Relaxed surfaces of InSe4Mg3ZnAs (R3m)

Miller indices refer to the conventional cell with roughly a = 4.2 Å, c = 51.4 Å. A slab's termination, or an adsorbate's site, needn't be the most stable one. Unless it was free, the lattice is the bulk crystal's, which may come from another functional.

A (11-20) slab (5 As, 5 In, 15 Mg, 20 Se and 5 Zn atoms), relaxed in r2SCAN:
50
Lattice="7.2727 0 0 2.4242 17.1067 0 0 0 22.7378" pbc="T T F"
As 5.01 16.274 6.78
Se 7.312 2.634 7.028
Se 4.855 6.104 7.04
Se 2.411 9.592 7.066
Se 7.191 13.035 7.257
Mg 5.083 3.681 7.527
In 0.336 0.076 7.552
Mg 2.658 7.174 7.572
Mg 7.476 10.597 7.646
Zn 5.054 14.06 7.764
In 5.943 17.032 9.119
Mg 1.136 3.481 9.187
Mg 5.965 6.903 9.2
Mg 3.536 10.403 9.214
Se 3.566 2.633 9.258
Se 1.13 6.048 9.261
Se 5.938 9.464 9.294
Se 3.532 12.978 9.346
Zn 8.378 13.719 9.287
As 8.398 16.178 9.252
Se 7.227 2.672 11.369
Mg 4.771 3.484 11.369
Se 4.774 6.056 11.369
Mg 2.334 6.939 11.369
Se 2.339 9.517 11.369
Mg 7.164 10.371 11.369
Se 7.181 12.952 11.369
Zn 4.775 13.777 11.369
As 4.831 16.243 11.369
In 9.631 17.061 11.369
Se 5.938 9.464 13.444
Se 3.532 12.978 13.392
Se 3.566 2.633 13.48
Se 1.13 6.048 13.477
Mg 5.965 6.903 13.538
Mg 3.536 10.403 13.524
Zn 8.378 13.719 13.451
As 8.398 16.178 13.486
Mg 1.136 3.481 13.551
In 5.943 17.032 13.619
Zn 5.054 14.06 14.974
Mg 7.476 10.597 15.092
In 0.336 0.076 15.186
Mg 5.083 3.681 15.211
Mg 2.658 7.174 15.166
Se 7.191 13.035 15.481
Se 7.312 2.634 15.71
Se 4.855 6.104 15.698
Se 2.411 9.592 15.672
As 5.01 16.274 15.958

A (0 1 -1 20) slab (5 As, 5 In, 15 Mg, 20 Se and 5 Zn atoms), relaxed in r2SCAN with the first 10 atoms held:
50
Lattice="4.1989 0 0 0 29.6704 0 0 0 22.8903" pbc="T T F"
As 0 13.277 11.363
In 2.099 14.77 11.377
Se 0 1.51 11.507
Mg 2.099 3.008 11.527
Se 0 7.458 11.527
Zn 2.099 8.891 11.455
Se 0 19.299 11.488
Mg 2.099 20.786 11.493
Se 0 25.234 11.489
Mg 2.099 26.734 11.513
As 0 19.239 6.891
Se 0 25.196 7.123
Se 0 1.377 7.165
Se 0 7.333 7.219
Se 0 13.144 7.287
In 2.099 20.488 7.642
Mg 2.099 26.455 7.649
Mg 2.099 2.629 7.689
Mg 2.099 8.541 7.77
Zn 2.099 14.247 7.805
In 0 17.772 9.144
As 2.099 16.257 9.203
Mg 0 23.9 9.286
Mg 0 0.084 9.351
Se 2.099 4.468 9.401
Mg 0 5.981 9.389
Zn 0 11.807 9.37
Se 2.099 22.371 9.444
Se 2.099 28.228 9.427
Se 2.099 10.428 9.461
Se 2.099 4.63 13.489
As 2.099 10.24 13.503
In 0 11.738 13.54
Se 2.099 16.346 13.578
Se 2.099 22.288 13.568
Se 2.099 28.253 13.615
Mg 0 0.133 13.69
Zn 0 6.076 13.7
Mg 0 17.822 13.662
Mg 0 23.792 13.665
Zn 2.099 2.807 15.045
Mg 2.099 14.374 15.192
In 2.099 8.323 15.286
Mg 2.099 20.437 15.292
Mg 2.099 26.386 15.305
Se 0 1.731 15.674
Se 0 13.204 15.799
Se 0 19.204 15.794
Se 0 25.135 15.814
As 0 7.015 15.957

A (11-23) slab (10 As, 10 In, 30 Mg, 40 Se and 10 Zn atoms), relaxed in r2SCAN with the first 40 atoms held:
100
Lattice="14.5455 0 0 -1.2121 17.235 0 0 0 24.7591" pbc="T T F"
Se 6.061 9.234 10.419
Se 13.333 9.234 10.419
Mg 3.636 10.107 10.526
Mg 10.909 10.107 10.526
Se 3.636 12.654 10.839
Se 10.909 12.654 10.839
Zn 1.212 13.416 10.932
Zn 8.485 13.416 10.932
As 1.212 15.851 11.231
As 8.485 15.851 11.231
In 6.061 16.717 11.338
In 13.333 16.717 11.338
Se 0 2.164 11.667
Se 7.273 2.164 11.667
Mg 4.848 3.019 11.772
Mg 12.121 3.019 11.772
Se 4.848 5.561 12.084
Se 12.121 5.561 12.084
Mg 2.424 6.438 12.191
Mg 9.697 6.438 12.191
Se 2.424 8.979 12.503
Se 9.697 8.979 12.503
Mg 0 9.851 12.61
Mg 7.273 9.851 12.61
Se 0 12.399 12.923
Se 7.273 12.399 12.923
Zn 4.848 13.16 13.016
Zn 12.121 13.16 13.016
As 4.848 15.595 13.315
As 12.121 15.595 13.315
In 2.424 16.461 13.421
In 9.697 16.461 13.421
Se 3.636 1.908 13.751
Se 10.909 1.908 13.751
Mg 1.212 2.763 13.856
Mg 8.485 2.763 13.856
Se 1.212 5.305 14.168
Se 8.485 5.305 14.168
Mg 6.061 6.183 14.275
Mg 13.333 6.183 14.275
Se 7.419 2.653 7.296
Se 0.255 2.625 7.413
Se 12.211 6.059 7.816
Se 4.925 6.165 7.82
In 1.253 0.169 7.879
Mg 5.343 3.695 7.922
Mg 12.563 3.602 7.983
Se 9.815 9.512 8.284
Se 2.544 9.582 8.262
Mg 9.975 7.022 8.448
Mg 2.741 7.117 8.467
Se 0.112 12.981 8.773
Se 7.33 12.982 8.847
Mg 0.345 10.497 8.907
Mg 7.619 10.507 8.909
As 12.344 16.113 8.885
As 5.139 16.285 8.857
In 2.694 16.94 9.335
Se 10.937 2.39 9.549
Mg 8.362 3.173 9.466
Zn 12.535 13.765 9.468
Zn 5.177 13.963 9.457
Se 3.71 2.432 9.558
Mg 1.292 3.297 9.636
In 10.09 17.039 9.633
Se 8.493 5.74 10.046
Se 1.195 5.822 10.021
Mg 6.076 6.673 10.021
Mg 13.309 6.68 10.027
Se 13.242 8.738 14.534
Se 6.044 8.74 14.572
Mg 3.609 9.52 14.756
Mg 10.83 9.674 14.755
Se 3.535 12.058 14.787
Se 10.777 12.26 14.943
Zn 1.22 12.945 15.041
Zn 8.217 13.079 15.09
As 8.128 15.531 15.37
Mg 5.125 2.844 15.597
Mg 12.457 2.835 15.565
As 1.573 15.31 15.581
In -1.033 16.289 15.632
In 5.475 16.473 15.692
Se 0.118 1.696 15.925
Se 7.338 1.76 15.972
Mg 2.715 6.203 16
Mg 9.952 6.33 15.974
Se 12.164 5.182 16.329
Mg 0.271 9.598 16.301
Se 4.947 5.183 16.364
Mg 7.434 9.859 16.365
Zn 4.733 13.291 16.508
Zn 12.486 13.003 16.55
Se 2.458 8.53 16.805
Se 9.631 8.687 16.777
In 10.152 15.391 16.842
Se 0.04 11.974 16.981
Se 6.934 12.26 17.018
As 3.556 15.352 17.218
As 12.42 15.111 17.797

A (11-26) slab (5 As, 5 In, 15 Mg, 20 Se and 5 Zn atoms), relaxed in r2SCAN with the first 22 atoms held:
50
Lattice="7.2727 0 0 2.4242 17.6145 0 0 0 25.9295" pbc="T T F"
Se 6.061 8.785 10.846
Mg 3.636 9.639 11.055
Se 7.273 1.617 11.248
Mg 4.848 2.453 11.453
Se 3.636 12.131 11.667
Zn 8.485 12.877 11.85
Se 4.848 4.941 12.064
Mg 2.424 5.799 12.274
As 8.485 15.259 12.435
In 6.061 16.107 12.643
Se 2.424 8.285 12.885
Mg 7.273 9.138 13.094
Se 3.636 1.116 13.287
Mg 1.212 1.953 13.492
Se 7.273 11.631 13.706
Zn 4.848 12.376 13.889
Se 1.212 4.44 14.103
Mg 6.061 5.299 14.313
As 4.848 14.759 14.474
In 2.424 15.606 14.682
Se 6.061 7.784 14.923
Mg 3.636 8.638 15.133
Se 7.331 2.662 7.126
Mg 5.154 3.515 7.915
Se 4.91 6.039 7.891
Mg 2.712 6.877 8.657
Se 2.534 9.377 8.773
Mg 1.366 2.908 9.22
Se 3.708 1.988 9.278
Mg 7.594 10.222 9.471
Se 7.326 12.692 9.729
Se 1.199 5.413 10.078
Mg 6.051 6.278 10.119
As 5.15 15.957 10.172
Zn 5.208 13.571 10.463
In 2.855 16.667 11.003
Mg 5.224 1.746 15.156
Se 0.14 0.543 15.423
Se 3.625 11.153 15.707
Zn 8.41 11.872 15.863
Mg 2.799 5.074 15.963
Se 5.009 3.967 16.254
As 8.395 14.275 16.542
Mg 7.668 8.332 16.752
In 5.822 14.552 16.835
Se 2.614 7.306 17.076
Zn 5.238 11.533 17.498
Se 7.429 10.622 17.754
In 2.614 13.659 18.521
As 5.109 13.442 19.076
